Relaxed structures from a DFT study of an adlayer of C6H6 on Al-terminated γ-TiAl(110)

They can include metastable forms and reference structures, such as a clean host or a free molecule. Learned potentials proposed many of the starting structures, and made any amorphous part.

A slab (Al64C30H30Ti48), relaxed in rev-vdW-DF2 with the first 64 atoms held:
172
Lattice="13.8647 0 0 -4.3372 13.1689 0 0 0 27.5" pbc="T T F"
Al 5.795 0.823 6
Al 12.727 0.823 6
Al 3.519 2.469 6
Al 10.452 2.469 6
Al 1.244 4.115 6
Al 8.177 4.115 6
Al -1.031 5.761 6
Al 5.901 5.761 6
Al 3.626 7.407 6
Al 10.559 7.407 6
Al 1.351 9.054 6
Al 8.283 9.054 6
Al -0.924 10.7 6
Al 6.008 10.7 6
Al -3.2 12.346 6
Al 3.733 12.346 6
Ti 3.466 0 7.404
Ti 10.399 0 7.404
Ti 1.191 1.646 7.404
Ti 8.123 1.646 7.404
Ti -1.084 3.292 7.404
Ti 5.848 3.292 7.404
Ti 3.573 4.938 7.404
Ti 10.505 4.938 7.404
Ti 1.298 6.584 7.404
Ti 8.23 6.584 7.404
Ti -0.978 8.23 7.404
Ti 5.955 8.23 7.404
Ti -3.253 9.877 7.404
Ti 3.679 9.877 7.404
Ti 1.404 11.523 7.404
Ti 8.337 11.523 7.404
Al 5.795 0.823 8.808
Al 12.727 0.823 8.808
Al 3.519 2.469 8.808
Al 10.452 2.469 8.808
Al 1.244 4.115 8.808
Al 8.177 4.115 8.808
Al -1.031 5.761 8.808
Al 5.901 5.761 8.808
Al 3.626 7.407 8.808
Al 10.559 7.407 8.808
Al 1.351 9.054 8.808
Al 8.283 9.054 8.808
Al -0.924 10.7 8.808
Al 6.008 10.7 8.808
Al -3.2 12.346 8.808
Al 3.733 12.346 8.808
Ti 3.466 0 10.212
Ti 10.399 0 10.212
Ti 1.191 1.646 10.212
Ti 8.123 1.646 10.212
Ti -1.084 3.292 10.212
Ti 5.848 3.292 10.212
Ti 3.573 4.938 10.212
Ti 10.505 4.938 10.212
Ti 1.298 6.584 10.212
Ti 8.23 6.584 10.212
Ti -0.978 8.23 10.212
Ti 5.955 8.23 10.212
Ti -3.253 9.877 10.212
Ti 3.679 9.877 10.212
Ti 1.404 11.523 10.212
Ti 8.337 11.523 10.212
Al 5.793 0.824 11.633
Al 12.728 0.82 11.631
Al 3.52 2.468 11.635
Al 10.455 2.469 11.631
Al 1.249 4.113 11.631
Al 8.181 4.117 11.633
Al -1.027 5.758 11.628
Al 5.908 5.764 11.63
Al 3.629 7.412 11.628
Al 10.56 7.404 11.625
Al 1.352 9.057 11.628
Al 8.278 9.052 11.628
Al -0.928 10.699 11.628
Al 6.003 10.696 11.635
Al -3.203 12.344 11.636
Al 3.727 12.344 11.633
Ti 8.124 1.646 13.047
Ti 5.855 3.298 13.049
Ti 3.585 4.948 13.043
Ti 10.519 4.939 13.048
Ti 1.309 6.587 13.036
Ti -0.979 8.224 13.037
Ti 10.599 9.861 13.043
Ti 8.324 11.513 13.05
Ti 6.053 13.163 13.045
Ti 1.193 1.647 13.063
Ti -1.071 3.29 13.053
Ti 8.244 6.595 13.051
Ti 5.951 8.231 13.056
Ti 3.676 9.88 13.065
Ti 1.397 11.525 13.055
Ti -0.876 13.167 13.056
Al 5.795 0.83 14.363
Al 12.717 0.809 14.36
Al 3.527 2.477 14.372
Al 10.455 2.466 14.361
Al 1.264 4.131 14.373
Al 8.188 4.12 14.369
Al -1.016 5.764 14.357
Al 5.912 5.765 14.362
Al 3.624 7.402 14.379
Al 10.57 7.403 14.379
Al 1.341 9.052 14.352
Al 8.281 9.052 14.383
Al -0.944 10.68 14.352
Al 6.002 10.699 14.383
Al -3.211 12.329 14.369
Al 3.726 12.349 14.387
H 0.022 12.175 16.736
H 0.333 1.73 16.863
H 12.512 3.548 16.947
H 10.831 0.306 17.146
H 8.482 1.123 17.061
H 0.862 9.933 17.378
C 8.703 0.142 17.491
H 7.144 8.824 17.548
C 10.546 9.102 17.545
C 9.204 9.488 17.535
H -2.532 9.858 17.519
H 8.95 10.549 17.491
C 5.685 12.854 17.539
H 10.13 5.714 17.57
H 7.74 6.404 17.588
C 9.868 6.774 17.578
C 8.527 7.162 17.588
H -1.937 7.443 17.556
C 10.877 7.745 17.559
H 2.996 8.476 17.553
C 8.194 8.519 17.559
C -0.389 1.761 17.684
C 12.534 2.794 17.74
C 4.098 6.627 17.732
C 1.682 6.762 17.73
H 5.072 7.12 17.676
H 0.765 7.353 17.654
C 2.928 7.39 17.661
C -0.288 11.73 17.686
C 2.775 4.614 17.94
H 4.935 4.64 17.91
H 0.632 4.883 17.937
C 4.021 5.238 17.867
C 1.604 5.375 17.873
H 2.713 3.528 18.049
C 3.333 12.516 17.997
H 2.301 12.873 17.968
C 0.185 10.466 18.051
H 7.002 11.259 18.142
C 5.968 11.603 18.088
H 2.82 0.243 18.248
C 3.618 11.265 18.547
C -1.152 12.423 18.536
C 4.936 10.806 18.589
H -3.992 13.124 18.617
C 13.487 0.773 18.672
C 11.617 2.844 18.791
H 10.878 3.648 18.836
H 5.16 9.83 19.029
H 2.81 10.655 18.954
C -0.2 9.898 19.267
H 0.176 8.913 19.556
C 12.569 0.826 19.723
C 11.636 1.863 19.785
C -1.541 11.853 19.751
C -1.064 10.592 20.116
H -2.213 12.396 20.419
H 12.571 0.049 20.491
H 10.912 1.897 20.601
H -1.369 10.148 21.065

A slab (Al64C30H30Ti48), relaxed in rev-vdW-DF2 with the first 64 atoms held:
172
Lattice="13.8647 0 0 -4.3372 13.1689 0 0 0 27.5" pbc="T T F"
Al 5.795 0.823 6
Al 12.727 0.823 6
Al 3.519 2.469 6
Al 10.452 2.469 6
Al 1.244 4.115 6
Al 8.177 4.115 6
Al -1.031 5.761 6
Al 5.901 5.761 6
Al 3.626 7.407 6
Al 10.559 7.407 6
Al 1.351 9.054 6
Al 8.283 9.054 6
Al -0.924 10.7 6
Al 6.008 10.7 6
Al -3.2 12.346 6
Al 3.733 12.346 6
Ti 3.466 0 7.404
Ti 10.399 0 7.404
Ti 1.191 1.646 7.404
Ti 8.123 1.646 7.404
Ti -1.084 3.292 7.404
Ti 5.848 3.292 7.404
Ti 3.573 4.938 7.404
Ti 10.505 4.938 7.404
Ti 1.298 6.584 7.404
Ti 8.23 6.584 7.404
Ti -0.978 8.23 7.404
Ti 5.955 8.23 7.404
Ti -3.253 9.877 7.404
Ti 3.679 9.877 7.404
Ti 1.404 11.523 7.404
Ti 8.337 11.523 7.404
Al 5.795 0.823 8.808
Al 12.727 0.823 8.808
Al 3.519 2.469 8.808
Al 10.452 2.469 8.808
Al 1.244 4.115 8.808
Al 8.177 4.115 8.808
Al -1.031 5.761 8.808
Al 5.901 5.761 8.808
Al 3.626 7.407 8.808
Al 10.559 7.407 8.808
Al 1.351 9.054 8.808
Al 8.283 9.054 8.808
Al -0.924 10.7 8.808
Al 6.008 10.7 8.808
Al -3.2 12.346 8.808
Al 3.733 12.346 8.808
Ti 3.466 0 10.212
Ti 10.399 0 10.212
Ti 1.191 1.646 10.212
Ti 8.123 1.646 10.212
Ti -1.084 3.292 10.212
Ti 5.848 3.292 10.212
Ti 3.573 4.938 10.212
Ti 10.505 4.938 10.212
Ti 1.298 6.584 10.212
Ti 8.23 6.584 10.212
Ti -0.978 8.23 10.212
Ti 5.955 8.23 10.212
Ti -3.253 9.877 10.212
Ti 3.679 9.877 10.212
Ti 1.404 11.523 10.212
Ti 8.337 11.523 10.212
Al 5.798 0.821 11.627
Al 12.728 0.824 11.63
Al 3.517 2.47 11.625
Al 10.449 2.47 11.629
Al 1.239 4.119 11.633
Al 8.172 4.113 11.63
Al -1.033 5.763 11.635
Al 5.898 5.758 11.63
Al 3.626 7.404 11.63
Al 10.558 7.41 11.633
Al 1.35 9.054 11.628
Al 8.283 9.056 11.63
Al -0.922 10.702 11.631
Al 6.01 10.701 11.636
Al -3.197 12.349 11.63
Al 3.738 12.344 11.634
Ti 3.479 0.015 13.043
Ti 1.189 1.654 13.041
Ti 5.838 3.278 13.045
Ti 3.564 4.93 13.047
Ti 10.495 4.936 13.047
Ti 8.226 6.585 13.044
Ti -3.251 9.883 13.048
Ti 1.412 11.521 13.044
Ti 10.41 0.013 13.054
Ti 8.124 1.645 13.051
Ti 12.764 3.284 13.051
Ti 1.301 6.596 13.052
Ti -0.977 8.237 13.052
Ti 5.953 8.225 13.051
Ti 3.677 9.863 13.05
Ti 8.345 11.531 13.052
Al 5.797 0.814 14.375
Al 12.734 0.828 14.387
Al 3.51 2.464 14.375
Al 10.444 2.477 14.392
Al 1.234 4.118 14.365
Al 8.165 4.114 14.362
Al 5.892 5.749 14.352
Al -1.038 5.761 14.368
Al 3.628 7.398 14.379
Al 10.558 7.409 14.367
Al 1.351 9.057 14.38
Al 8.283 9.054 14.354
Al -0.915 10.715 14.355
Al 6.01 10.7 14.369
Al 3.74 12.342 14.367
Al -3.186 12.363 14.357
H 8.093 6.864 16.72
H 8.768 10.69 16.821
H -2.636 10.563 17.056
H 9.084 1.093 17.485
H 6.646 2.322 17.543
C 10.422 2.791 17.542
H 9.62 3.531 17.494
H 4.634 3.784 17.471
H -0.013 8.703 17.502
C 2.001 9.499 17.546
H 1.678 10.539 17.459
C 11.151 0.483 17.646
C 10.123 1.423 17.556
C 5.649 1.882 17.627
C 4.52 2.704 17.591
C 11.754 3.214 17.616
H 11.982 4.282 17.596
H 6.396 5.273 17.583
C 1.053 8.47 17.567
C 3.363 9.197 17.615
H 4.103 10 17.577
H 6.583 12.585 17.646
C 12.481 0.907 17.714
C 3.243 2.144 17.682
C 12.78 2.274 17.698
H -0.044 2.603 17.74
H 2.362 2.791 17.65
H 0.729 6.336 17.655
C 8.272 6.336 17.661
C 2.83 6.838 17.713
C 1.469 7.139 17.656
H 4.845 7.629 17.738
C 3.78 7.866 17.693
H 13.281 0.167 17.793
C 5.497 0.499 17.755
C 3.091 0.76 17.814
H 3.156 5.797 17.764
C 9.205 10.406 17.784
H 2.042 13.024 17.783
C -0.119 13.109 17.85
H 2.094 0.32 17.881
C -3.271 10.345 17.921
H -0.239 12.027 17.947
H 10.19 7.269 17.999
C 7.318 5.439 18.148
C 9.453 6.553 18.372
H 7.295 10.132 18.76
C 8.382 10.101 18.87
C -2.705 9.993 19.148
C 7.543 4.756 19.345
H -1.619 9.947 19.259
C 9.681 5.867 19.566
H 6.797 4.055 19.726
C 8.729 4.969 20.052
H 10.605 6.036 20.124
C 8.948 9.744 20.095
C 10.336 9.695 20.235
H 8.306 9.496 20.942
H 8.911 4.431 20.984
H -3.087 9.416 21.194

A slab (Al64C30H30Ti48), relaxed in rev-vdW-DF2 with the first 64 atoms held:
172
Lattice="13.8647 0 0 -4.3372 13.1689 0 0 0 27.5" pbc="T T F"
Al 5.795 0.823 6
Al 12.727 0.823 6
Al 3.519 2.469 6
Al 10.452 2.469 6
Al 1.244 4.115 6
Al 8.177 4.115 6
Al -1.031 5.761 6
Al 5.901 5.761 6
Al 3.626 7.407 6
Al 10.559 7.407 6
Al 1.351 9.054 6
Al 8.283 9.054 6
Al -0.924 10.7 6
Al 6.008 10.7 6
Al -3.2 12.346 6
Al 3.733 12.346 6
Ti 3.466 0 7.404
Ti 10.399 0 7.404
Ti 1.191 1.646 7.404
Ti 8.123 1.646 7.404
Ti -1.084 3.292 7.404
Ti 5.848 3.292 7.404
Ti 3.573 4.938 7.404
Ti 10.505 4.938 7.404
Ti 1.298 6.584 7.404
Ti 8.23 6.584 7.404
Ti -0.978 8.23 7.404
Ti 5.955 8.23 7.404
Ti -3.253 9.877 7.404
Ti 3.679 9.877 7.404
Ti 1.404 11.523 7.404
Ti 8.337 11.523 7.404
Al 5.795 0.823 8.808
Al 12.727 0.823 8.808
Al 3.519 2.469 8.808
Al 10.452 2.469 8.808
Al 1.244 4.115 8.808
Al 8.177 4.115 8.808
Al -1.031 5.761 8.808
Al 5.901 5.761 8.808
Al 3.626 7.407 8.808
Al 10.559 7.407 8.808
Al 1.351 9.054 8.808
Al 8.283 9.054 8.808
Al -0.924 10.7 8.808
Al 6.008 10.7 8.808
Al -3.2 12.346 8.808
Al 3.733 12.346 8.808
Ti 3.466 0 10.212
Ti 10.399 0 10.212
Ti 1.191 1.646 10.212
Ti 8.123 1.646 10.212
Ti -1.084 3.292 10.212
Ti 5.848 3.292 10.212
Ti 3.573 4.938 10.212
Ti 10.505 4.938 10.212
Ti 1.298 6.584 10.212
Ti 8.23 6.584 10.212
Ti -0.978 8.23 10.212
Ti 5.955 8.23 10.212
Ti -3.253 9.877 10.212
Ti 3.679 9.877 10.212
Ti 1.404 11.523 10.212
Ti 8.337 11.523 10.212
Al 5.796 0.824 11.625
Al 12.726 0.821 11.629
Al 3.514 2.474 11.628
Al 10.447 2.466 11.63
Al 1.239 4.12 11.636
Al 8.171 4.111 11.631
Al -1.032 5.763 11.638
Al 5.897 5.758 11.63
Al 3.626 7.405 11.629
Al 10.56 7.408 11.633
Al 1.351 9.055 11.629
Al 8.287 9.054 11.634
Al -0.921 10.702 11.63
Al 6.014 10.701 11.633
Al -3.198 12.347 11.632
Al 3.738 12.347 11.631
Ti 3.474 0.016 13.04
Ti 1.184 1.651 13.042
Ti 5.833 3.282 13.049
Ti 12.764 3.282 13.05
Ti 10.493 4.929 13.047
Ti 8.226 6.579 13.046
Ti 5.956 8.226 13.046
Ti 3.685 9.87 13.042
Ti 1.414 11.531 13.036
Ti 10.406 0.005 13.056
Ti 8.117 1.642 13.052
Ti 3.564 4.94 13.058
Ti 1.301 6.597 13.061
Ti -0.972 8.239 13.062
Ti -3.242 9.882 13.053
Ti 8.346 11.525 13.058
Al 5.787 0.816 14.377
Al 12.729 0.823 14.384
Al 3.504 2.465 14.376
Al 10.441 2.47 14.386
Al 1.231 4.116 14.372
Al 8.166 4.108 14.362
Al -1.042 5.756 14.373
Al 5.896 5.755 14.355
Al 3.634 7.416 14.379
Al 10.557 7.399 14.361
Al 8.285 9.05 14.367
Al 1.365 9.074 14.364
Al -0.905 10.724 14.36
Al 6.01 10.695 14.37
Al 3.737 12.341 14.366
Al -3.184 12.361 14.36
H -3.193 9.894 16.647
H 8.379 6.507 16.789
H -1.097 8.614 16.977
H 6.766 4.728 17.416
C 12.397 0.502 17.522
C 12.918 1.802 17.525
H 6.61 1.932 17.464
H 0.132 1.955 17.463
H 3.552 6.191 17.534
H 1.456 7.524 17.544
H 8.733 12.813 17.471
C 11.014 0.302 17.581
C 10.155 1.4 17.626
C 5.589 1.566 17.603
C 10.675 2.701 17.625
C 12.057 2.899 17.582
H 4.718 3.547 17.613
H 12.46 3.914 17.569
H 6.273 12.457 17.561
H 1.829 12.652 17.611
C 5.339 0.193 17.685
H 9.074 1.248 17.653
C 4.528 2.473 17.686
H 10.002 3.559 17.667
C 3.599 7.276 17.655
C 2.418 8.027 17.669
C -2.79 9.769 17.656
C 3.222 2.006 17.848
C 8.482 5.995 17.75
H 5.758 7.329 17.793
C 4.835 7.912 17.799
C -1.607 9.048 17.844
C 2.474 9.414 17.826
H 1.551 9.999 17.837
C 2.975 0.632 17.934
H 2.397 2.718 17.913
H -0.505 11.822 17.919
C -0.305 12.894 17.854
C 4.889 9.299 17.952
C 3.711 10.049 17.964
H 1.955 0.263 18.063
C 7.575 4.992 18.105
H 5.857 9.794 18.062
H 3.757 11.134 18.084
H 10.232 7.116 18.343
C 9.524 6.331 18.617
H 9.477 10.867 18.609
C 10.41 10.317 18.754
C -1.091 8.88 19.131
C 7.705 4.327 19.326
H -0.168 8.316 19.284
H 6.994 3.547 19.604
C 9.658 5.661 19.835
C -2.937 10.152 20.04
C 8.75 4.662 20.19
C -1.755 9.433 20.228
H 10.475 5.923 20.511
H -3.459 10.579 20.899
H 8.858 4.139 21.142
H -1.35 9.301 21.233

A slab (Al64C36H36Ti48), relaxed in rev-vdW-DF2 with the first 64 atoms held:
184
Lattice="13.8647 0 0 -4.3372 13.1689 0 0 0 27.5" pbc="T T F"
Al 5.795 0.823 6
Al 12.727 0.823 6
Al 3.519 2.469 6
Al 10.452 2.469 6
Al 1.244 4.115 6
Al 8.177 4.115 6
Al -1.031 5.761 6
Al 5.901 5.761 6
Al 3.626 7.407 6
Al 10.559 7.407 6
Al 1.351 9.054 6
Al 8.283 9.054 6
Al -0.924 10.7 6
Al 6.008 10.7 6
Al -3.2 12.346 6
Al 3.733 12.346 6
Ti 3.466 0 7.404
Ti 10.399 0 7.404
Ti 1.191 1.646 7.404
Ti 8.123 1.646 7.404
Ti -1.084 3.292 7.404
Ti 5.848 3.292 7.404
Ti 3.573 4.938 7.404
Ti 10.505 4.938 7.404
Ti 1.298 6.584 7.404
Ti 8.23 6.584 7.404
Ti -0.978 8.23 7.404
Ti 5.955 8.23 7.404
Ti -3.253 9.877 7.404
Ti 3.679 9.877 7.404
Ti 1.404 11.523 7.404
Ti 8.337 11.523 7.404
Al 5.795 0.823 8.808
Al 12.727 0.823 8.808
Al 3.519 2.469 8.808
Al 10.452 2.469 8.808
Al 1.244 4.115 8.808
Al 8.177 4.115 8.808
Al -1.031 5.761 8.808
Al 5.901 5.761 8.808
Al 3.626 7.407 8.808
Al 10.559 7.407 8.808
Al 1.351 9.054 8.808
Al 8.283 9.054 8.808
Al -0.924 10.7 8.808
Al 6.008 10.7 8.808
Al -3.2 12.346 8.808
Al 3.733 12.346 8.808
Ti 3.466 0 10.212
Ti 10.399 0 10.212
Ti 1.191 1.646 10.212
Ti 8.123 1.646 10.212
Ti -1.084 3.292 10.212
Ti 5.848 3.292 10.212
Ti 3.573 4.938 10.212
Ti 10.505 4.938 10.212
Ti 1.298 6.584 10.212
Ti 8.23 6.584 10.212
Ti -0.978 8.23 10.212
Ti 5.955 8.23 10.212
Ti -3.253 9.877 10.212
Ti 3.679 9.877 10.212
Ti 1.404 11.523 10.212
Ti 8.337 11.523 10.212
Al 5.791 0.821 11.635
Al 12.723 0.823 11.635
Al 3.519 2.469 11.631
Al 10.451 2.471 11.632
Al 1.25 4.115 11.634
Al 8.182 4.118 11.636
Al -1.024 5.763 11.63
Al 5.91 5.764 11.63
Al 3.631 7.408 11.627
Al 10.563 7.407 11.629
Al 1.349 9.055 11.627
Al 8.28 9.055 11.626
Al -0.929 10.698 11.63
Al 6 10.7 11.629
Al -3.207 12.344 11.629
Al 3.724 12.343 11.631
Ti 10.385 0 13.049
Ti -1.078 3.295 13.049
Ti 5.855 3.295 13.049
Ti 3.591 4.945 13.046
Ti 1.32 6.598 13.047
Ti -0.973 8.233 13.039
Ti 5.957 8.237 13.043
Ti 3.666 9.87 13.049
Ti 10.596 9.867 13.044
Ti 8.318 11.517 13.046
Ti -0.883 13.162 13.046
Ti 1.185 1.64 13.055
Ti 8.119 1.643 13.053
Ti 10.523 4.948 13.051
Ti 8.251 6.603 13.051
Ti 1.389 11.515 13.059
Al 5.785 0.822 14.368
Al 12.718 0.822 14.374
Al 3.517 2.47 14.352
Al 10.454 2.47 14.363
Al 1.258 4.123 14.366
Al 8.19 4.123 14.37
Al -1.007 5.776 14.356
Al 5.923 5.779 14.354
Al 3.636 7.404 14.384
Al 10.572 7.412 14.386
Al 1.343 9.045 14.388
Al 8.276 9.059 14.388
Al -0.944 10.688 14.363
Al 5.989 10.698 14.358
Al -3.222 12.329 14.357
Al 3.716 12.333 14.373
H 3.101 0.159 16.57
H 8.604 1.006 16.698
H 5.277 3.917 16.664
H 11.509 4.327 16.76
H 6.269 12.774 17.133
H 6.931 9.29 17.433
H 8.85 10.884 17.354
C 8.59 0.278 17.514
C 7.955 8.918 17.518
H 4.416 9.074 17.543
C 9.031 9.813 17.479
H 2.259 10.288 17.488
C -1.462 12.872 17.538
H -0.039 3.922 17.571
C 1.061 8.486 17.63
C 3.481 8.513 17.598
H 0.108 9.021 17.606
C 2.263 9.198 17.564
C 10.339 9.338 17.59
H -2.688 10.037 17.553
H 0.432 11.844 17.643
H 0.923 0.619 17.689
H 3.452 2.616 17.742
C 5.383 3.586 17.702
C 11.676 3.72 17.654
H 4.447 6.578 17.733
H 7.344 6.854 17.705
C 1.078 7.091 17.738
C 3.497 7.119 17.697
C 8.187 7.548 17.677
C 10.569 7.967 17.734
C 2.293 6.408 17.77
H 0.139 6.535 17.792
C 9.494 7.072 17.782
H -2.273 7.591 17.821
C 5.382 12.661 17.764
H 7.352 4.439 17.933
H 2.314 5.319 17.851
H 9.684 6.003 17.901
H 9.575 3.303 17.951
H 6.579 0.779 18.128
C -0.888 3.493 18.111
C -0.523 12.033 18.142
C -2.682 13.13 18.167
C 7.456 0.155 18.319
C 4.36 2.852 18.305
C 10.592 3.148 18.323
C 6.548 3.876 18.414
C 5.377 11.753 18.823
H 6.262 11.146 19.03
C -0.674 2.704 19.243
C 10.805 2.351 19.45
C -0.803 11.452 19.381
C 3.114 12.413 19.378
C -2.962 12.549 19.406
C 4.503 2.402 19.619
H 0.343 2.53 19.603
C 4.242 11.628 19.63
C 6.69 3.436 19.732
C 12.104 2.134 19.911
H -0.072 10.791 19.853
H -3.918 12.745 19.895
H 9.956 1.886 19.956
C -2.023 11.71 20.012
H 2.228 12.32 20.011
H 3.71 1.809 20.081
C 5.666 2.699 20.333
H 7.602 3.66 20.288
H 4.238 10.913 20.455
H 12.271 1.514 20.794
H -2.246 11.249 20.976
H 5.78 2.347 21.36

A slab (Al64C36H36Ti48), relaxed in rev-vdW-DF2 with the first 64 atoms held:
184
Lattice="13.8647 0 0 -4.3372 13.1689 0 0 0 27.5" pbc="T T F"
Al 5.795 0.823 6
Al 12.727 0.823 6
Al 3.519 2.469 6
Al 10.452 2.469 6
Al 1.244 4.115 6
Al 8.177 4.115 6
Al -1.031 5.761 6
Al 5.901 5.761 6
Al 3.626 7.407 6
Al 10.559 7.407 6
Al 1.351 9.054 6
Al 8.283 9.054 6
Al -0.924 10.7 6
Al 6.008 10.7 6
Al -3.2 12.346 6
Al 3.733 12.346 6
Ti 3.466 0 7.404
Ti 10.399 0 7.404
Ti 1.191 1.646 7.404
Ti 8.123 1.646 7.404
Ti -1.084 3.292 7.404
Ti 5.848 3.292 7.404
Ti 3.573 4.938 7.404
Ti 10.505 4.938 7.404
Ti 1.298 6.584 7.404
Ti 8.23 6.584 7.404
Ti -0.978 8.23 7.404
Ti 5.955 8.23 7.404
Ti -3.253 9.877 7.404
Ti 3.679 9.877 7.404
Ti 1.404 11.523 7.404
Ti 8.337 11.523 7.404
Al 5.795 0.823 8.808
Al 12.727 0.823 8.808
Al 3.519 2.469 8.808
Al 10.452 2.469 8.808
Al 1.244 4.115 8.808
Al 8.177 4.115 8.808
Al -1.031 5.761 8.808
Al 5.901 5.761 8.808
Al 3.626 7.407 8.808
Al 10.559 7.407 8.808
Al 1.351 9.054 8.808
Al 8.283 9.054 8.808
Al -0.924 10.7 8.808
Al 6.008 10.7 8.808
Al -3.2 12.346 8.808
Al 3.733 12.346 8.808
Ti 3.466 0 10.212
Ti 10.399 0 10.212
Ti 1.191 1.646 10.212
Ti 8.123 1.646 10.212
Ti -1.084 3.292 10.212
Ti 5.848 3.292 10.212
Ti 3.573 4.938 10.212
Ti 10.505 4.938 10.212
Ti 1.298 6.584 10.212
Ti 8.23 6.584 10.212
Ti -0.978 8.23 10.212
Ti 5.955 8.23 10.212
Ti -3.253 9.877 10.212
Ti 3.679 9.877 10.212
Ti 1.404 11.523 10.212
Ti 8.337 11.523 10.212
Al 5.796 0.826 11.632
Al 12.729 0.822 11.634
Al 3.523 2.472 11.633
Al 10.457 2.467 11.631
Al 1.247 4.115 11.628
Al 8.181 4.113 11.629
Al -1.033 5.761 11.63
Al 5.902 5.764 11.63
Al 3.628 7.413 11.625
Al 10.556 7.403 11.628
Al 8.278 9.05 11.633
Al 1.349 9.06 11.629
Al -0.926 10.703 11.63
Al 6.004 10.694 11.636
Al -3.201 12.347 11.634
Al 3.73 12.342 11.634
Ti 8.128 1.643 13.046
Ti 3.581 4.949 13.036
Ti 1.297 6.594 13.03
Ti 8.226 6.574 13.046
Ti -0.983 8.234 13.041
Ti 10.604 9.871 13.042
Ti 6.058 13.157 13.045
Ti 3.467 0.008 13.05
Ti 1.195 1.653 13.058
Ti -1.07 3.3 13.056
Ti 5.863 3.306 13.052
Ti 10.509 4.931 13.053
Ti 5.947 8.226 13.059
Ti 3.673 9.878 13.067
Ti 1.404 11.529 13.059
Ti 8.33 11.514 13.055
Al 5.803 0.837 14.362
Al 12.723 0.814 14.367
Al 3.53 2.488 14.365
Al 10.457 2.461 14.353
Al 1.261 4.138 14.365
Al 8.181 4.106 14.385
Al -1.019 5.777 14.373
Al 5.899 5.76 14.381
Al 3.611 7.402 14.362
Al 10.552 7.395 14.355
Al 1.338 9.048 14.374
Al 8.279 9.044 14.372
Al -0.93 10.697 14.353
Al 6.003 10.695 14.39
Al -3.204 12.341 14.364
Al 3.73 12.347 14.391
H -0.662 13.06 16.534
H -2.988 9.478 16.649
H -0.93 3.18 16.712
H 10.087 0.821 16.971
H 0.988 1.621 16.974
H 9.616 5.242 17.124
H 7.967 7.093 17.326
H 7.627 0.687 17.364
H 3.68 8.033 17.371
C 5.314 13.097 17.426
C 8.608 5.037 17.496
H 3.483 5.544 17.453
C -0.837 2.58 17.622
C 7.682 6.078 17.608
C 2.603 6.169 17.618
C 2.711 7.56 17.557
C 10.404 9.383 17.631
H 9.616 11.394 17.599
H 7.215 12.086 17.583
C -0.53 12.985 17.617
C 3.935 13.019 17.641
C 1.575 8.36 17.73
H 1.659 9.448 17.68
H -0.922 10.862 17.663
C 0.241 1.702 17.769
H 8.966 2.92 17.765
C 6.139 12.023 17.764
H 4.218 1.92 17.86
C 8.243 3.735 17.851
H 1.277 4.487 17.926
C 1.363 5.575 17.866
H 11.054 7.344 17.922
C 0.23 6.373 18.043
C 0.335 7.764 17.972
C 6.393 5.814 18.075
H -0.552 8.386 18.108
H -0.736 5.902 18.244
H 5.672 6.63 18.17
C 9.691 10.46 18.164
C 3.381 11.872 18.219
C 6.954 3.473 18.323
C 10.507 8.19 18.349
C 5.585 10.872 18.33
C -0.674 11.75 18.251
C 4.112 0.955 18.364
C 6.03 4.512 18.435
H 2.305 11.821 18.401
H 11.235 3.384 18.525
H 6.673 2.458 18.608
C 12.073 2.691 18.636
H 6.232 10.033 18.596
C 4.209 10.802 18.567
H 5.024 4.311 18.811
C 0.364 0.934 18.93
H 1.212 0.256 19.05
H 3.78 9.912 19.03
C 9.084 10.342 19.415
C 9.898 8.07 19.6
C -0.515 11.651 19.635
C 4.278 0.858 19.747
C 12.19 1.917 19.792
H 8.527 11.185 19.83
C 13.268 1.041 19.938
C 9.187 9.148 20.132
H -0.637 10.685 20.132
H 9.968 7.133 20.156
H 4.515 1.747 20.335
C -0.205 12.791 20.382
H 11.438 1.998 20.58
H 13.364 0.443 20.847
H 8.708 9.056 21.109
H -0.079 12.716 21.463
